Relaxed structures: CaLa on amorphous HfO2

The learned potential PET-MAD made the oxide and the electrode by melting and quenching. DFT then relaxed the atoms toward forces of 0.1 eV/Å.

A periodic stack of oxide and electrode (Ca15Hf42La15O84), relaxed in r2SCAN:
156
Lattice="10.5 0 0 0 10.5 0 0 0 25.5655" pbc="T T T"
O 5.015 9.501 0.011
O 5.611 3.916 0.125
O 9.628 7.509 0.101
Hf 1.113 4.216 0.236
O 7.138 5.929 0.2
O 3.359 7.477 0.26
O 7.705 9.231 0.267
O 9.663 0.567 0.492
Hf 1.424 0.603 0.602
Hf 4.924 5.823 0.633
Hf 1.301 7.397 0.973
Hf 8.014 4.185 1.117
O 5.64 1.419 1.193
Hf 4.03 2.909 1.181
Hf 7.837 7.439 1.324
O 9.888 3.363 1.731
O 0.779 5.596 1.697
O 2.076 3.259 1.835
O 2.573 9.913 1.821
O 5.74 7.312 1.906
Hf 4.139 8.68 2.196
O 4.508 4.726 2.288
O 0.215 8.417 2.443
O 0.833 1.007 2.489
Hf 9.333 1.358 2.548
O 7.585 2.718 2.53
O 2.686 7.215 2.506
O 7.35 5.317 2.798
O 7.769 0.194 3.038
O 4.181 2.286 3.132
Hf 6.07 1.43 3.232
O 5.126 10.074 3.24
O 8.016 7.961 3.327
Hf 0.787 3.835 3.451
Hf 1.479 9.803 3.597
Hf 9.877 7.212 3.937
Hf 6.278 6.87 4.018
O 9.561 2.662 4.136
Hf 4.148 4.044 4.236
O 2.334 4.954 4.221
O 9.936 5.217 4.18
O 9.971 0.086 4.384
Hf 8.025 4.126 4.457
Hf 3.016 7.054 4.473
O 6.143 3.207 4.636
O 1.145 7.968 4.766
Hf 8.017 9.755 4.901
O 2.684 0.172 4.997
O 4.734 5.828 5.004
O 6.291 0.635 5.188
O 1.265 2.648 5.199
Hf 4.514 9.566 5.168
O 7.467 5.824 5.371
O 6.409 8.45 5.426
O 9.196 8.179 5.628
Hf 9.887 1.669 5.988
O 4.019 3.099 6.08
O 3.552 8.05 6.188
O 8.296 3.103 6.295
Hf 2.567 1.645 6.405
Hf 5.808 2.156 6.518
O 8.481 0.283 6.59
O 0.851 0.538 6.935
O 4.42 0.655 6.933
Ca 0.684 8.717 6.858
Ca 7.668 7.282 7.075
Ca 4.184 6.33 7.514
La 8.666 3.939 8.472
La 8.035 0.482 9.063
La 0.798 0.889 9.265
La 4.269 0.477 9.365
La 5.681 3.308 10.097
Ca 9.445 7.72 10.414
Ca 2.459 7.953 10.629
Ca 1.928 4.237 10.71
Ca 5.998 7.105 10.868
La 8.683 3.855 12.031
La 7.003 0.489 12.387
Ca 0.471 0.572 12.652
La 4.107 2.353 13.347
Ca 0.356 7.348 13.746
La 3.984 5.721 13.829
La 4.035 9.248 13.908
Ca 0.632 3.661 14.895
La 6.937 7.542 14.938
La 8.444 0.075 15.501
Ca 7.249 3.855 15.659
Ca 1.555 0.081 16.244
La 5.241 0.737 16.467
La 9.97 6.962 17.214
Ca 3.81 7.5 17.279
Ca 3.126 3.902 17.808
O 1.518 0.517 18.527
La 9.944 2.138 18.553
O 2.017 7.643 18.699
O 4.297 2.123 18.883
Ca 7.61 9.247 18.914
O 3.863 5.66 19.007
Hf 0.798 9.164 19.221
O 9.518 7.881 19.321
O 1.633 3.072 19.586
Hf 5.754 5.828 19.656
O 6.614 4.01 19.812
O 5.955 10.387 19.939
Hf 2.702 1.415 19.952
O 4.591 7.991 20.035
O 8.186 1.413 20.059
Hf 6.056 1.911 20.072
O 9.718 3.9 20.125
Hf 2.857 6.917 20.449
O 2.656 9.815 20.633
O 0.082 10.37 20.848
O 7.494 6.306 20.905
O 0.927 7.875 20.96
Hf 4.66 9.616 21.182
Hf 8.129 4.146 21.309
Hf 9.313 7.511 21.334
O 8.182 9.2 21.291
O 4.376 1.28 21.37
O 2.195 5.228 21.404
Hf 0.829 3.717 21.482
O 4.87 5.957 21.492
Hf 8.863 0.502 21.735
O 1.921 1.924 21.846
O 6.858 2.547 21.926
O 9.807 5.518 22.132
O 9.507 2.686 22.41
Hf 1.308 9.436 22.359
Hf 6.343 6.69 22.74
O 2.813 7.555 22.689
O 5.501 8.64 22.775
O 7.212 4.826 23.116
O 10.344 8.208 23.12
O 4.244 3.656 23.181
Hf 3.378 1.795 23.298
O 8.136 7.363 23.341
O 3.098 10.14 23.251
O 10.486 0.296 23.366
Hf 2.938 5.386 23.387
O 1.552 3.931 23.478
O 8.099 0.353 23.756
Hf 6.157 3.23 23.791
O 5.372 1.327 23.9
Hf 9.647 6.147 24.097
O 4.854 6.423 24.141
Hf 3.982 8.495 24.197
Hf 9.491 2.066 24.363
O 1.166 6.161 24.663
Hf 9.47 9.381 24.72
O 9.539 4.327 24.95
O 7.659 2.526 25.144
O 0.752 2.28 25.187
Hf 6.461 0.334 25.305
O 1.057 9.283 25.294
O 3.122 1.599 25.364
O 3.179 4.675 25.478

A periodic stack of oxide and electrode (Ca15Hf42La15O84), relaxed in r2SCAN:
156
Lattice="10.5 0 0 0 10.5 0 0 0 24.9676" pbc="T T T"
Hf 0.781 1.388 0.041
Hf 3.395 8.964 0.177
Hf 8.332 9.254 0.246
O 9.825 7.92 0.617
Hf 5.549 6.617 0.689
O 2.054 0.021 0.775
O 4.711 2.741 0.986
O 1.613 5.161 1.037
O 7.191 5.384 1.034
O 6.998 0.404 1.169
O 1.712 7.974 1.28
O 6.889 8.217 1.361
O 4.507 10.488 1.442
O 9.88 2.304 1.554
O 9.574 4.935 1.61
O 4.217 5.131 1.615
O 1.856 2.359 1.785
O 4.325 7.923 1.877
O 9.224 9.974 2.069
Hf 2.765 6.508 2.309
Hf 8.372 1.351 2.408
Hf 0.664 3.904 2.376
Hf 2.893 0.762 2.529
Hf 0.001 8.432 2.543
O 7.284 3.16 2.726
Hf 5.342 3.703 2.692
Hf 5.8 9.293 2.703
Hf 8.113 5.305 3.017
O 6.06 5.676 3.098
O 1.449 9.972 3.257
O 8.903 7.136 3.372
O 1.06 6.954 3.545
O 4.138 2.186 3.613
O 2.268 4.606 3.617
O 6.889 0.216 3.873
O 9.76 4.21 4.009
O 4.107 10.147 4.03
O 9.363 1.385 4.179
O 3.525 6.931 4.26
O 5.777 8.109 4.3
O 9.864 9.161 4.707
O 1.592 1.897 4.767
O 5.276 3.968 4.801
Hf 5.376 6.113 5.003
Hf 0.89 0.019 5.116
Hf 5.231 1.042 5.238
Hf 3.156 3.434 5.192
O 7.509 5.771 5.258
Hf 1.752 6.147 5.317
Hf 10.303 2.927 5.417
Hf 8.832 7.363 5.415
Hf 8.281 0.127 5.472
Hf 3.877 8.622 5.554
O 7.004 1.535 6.131
O 1.257 4.188 6.082
O 3.58 5.205 6.089
O 0.01 6.788 6.287
O 7.857 8.849 6.312
O 3.985 2.082 6.401
O 2.21 9.814 6.372
O 10.006 0.833 6.466
O 4.975 10.081 6.573
Ca 7.113 3.771 6.723
O 5.038 7.342 6.664
Ca 0.991 8.328 7.85
Ca 3.393 0.682 8.009
Ca 6.361 8.681 7.983
Ca 3.845 6.133 8.174
La 0.028 4.821 8.316
Ca 9.361 1.342 8.536
La 7.947 4.91 10.376
Ca 6.385 0.893 10.759
La 3.936 3.618 10.882
La 9.295 8.646 11.07
Ca 0.485 2.374 11.322
La 1.046 6.346 11.334
Ca 2.682 9.781 11.373
Ca 5.456 7.401 11.789
La 6.702 3.843 13.407
La 8.606 6.74 13.563
La 3.497 2.235 13.941
La 3.215 5.281 14.024
Ca 7.129 0.074 14.209
La 10.329 3.723 14.408
Ca 0.41 10.35 14.437
La 1.235 6.868 15.808
Ca 3.824 9.69 16.228
La 5.538 6.28 16.256
La 8.333 4.74 16.64
Ca 8.624 8.369 16.944
La 5.407 2.81 17.026
La 1.581 3.222 17.458
Ca 9.075 1.354 17.688
O 0.202 7.416 17.851
Hf 1.225 9.239 18.389
O 9.695 9.747 18.494
O 3.344 9.453 18.605
O 5.378 0.485 18.711
O 1.369 0.891 18.676
O 3.624 3.035 18.838
O 7.194 8.533 18.796
O 7.186 2.924 18.907
O 8.995 5.314 18.897
O 1.906 5.31 19.04
O 5.068 6.863 19.023
O 10.236 2.839 19.15
Hf 3.905 5.077 19.247
Hf 3.421 0.997 19.28
Hf 7.154 6.507 19.424
Hf 0.257 6.347 19.577
Hf 5.197 8.856 19.583
O 8.451 1.012 19.927
Hf 8.539 9.454 20.133
Hf 6.42 1.468 20.196
Hf 8.649 3.673 20.199
O 1.272 8.095 20.183
O 9.036 7.426 20.444
Hf 0.411 1.41 20.533
O 2.244 0.256 20.924
O 6.673 10.036 20.914
O 4.495 1.512 20.982
O 4.73 4.755 20.993
O 7.442 5.194 20.968
O 10.207 5.108 21.259
O 1.714 2.756 21.42
O 4.422 8.825 21.372
O 10.074 10.147 21.379
O 9.63 2.54 21.712
O 7.083 2.668 21.747
Hf 1.271 9.139 22.035
Hf 8.739 6.614 22.383
Hf 5.906 4.305 22.476
Hf 3.106 1.527 22.567
Hf 6.003 8.929 22.624
Hf 0.654 3.984 22.726
O 0.024 7.681 22.76
O 1.365 0.478 23.206
Hf 8.425 1.617 23.202
O 4.61 2.848 23.346
O 7.567 5.208 23.371
O 2.053 5.298 23.383
O 6.913 0.187 23.499
O 7.863 8.162 23.453
O 2.258 8.34 23.617
O 4.146 0.193 23.806
O 9.969 5.507 23.892
O 2.072 2.775 24.071
O 9.94 2.931 24.057
O 5.035 5.323 24.062
O 5.134 8.158 24.286
O 9.46 0.356 24.434
O 7.326 2.664 24.504
Hf 1.046 6.855 24.482
Hf 3.385 4.38 24.766
Hf 5.552 1.277 24.87
Hf 8.551 4.372 24.91
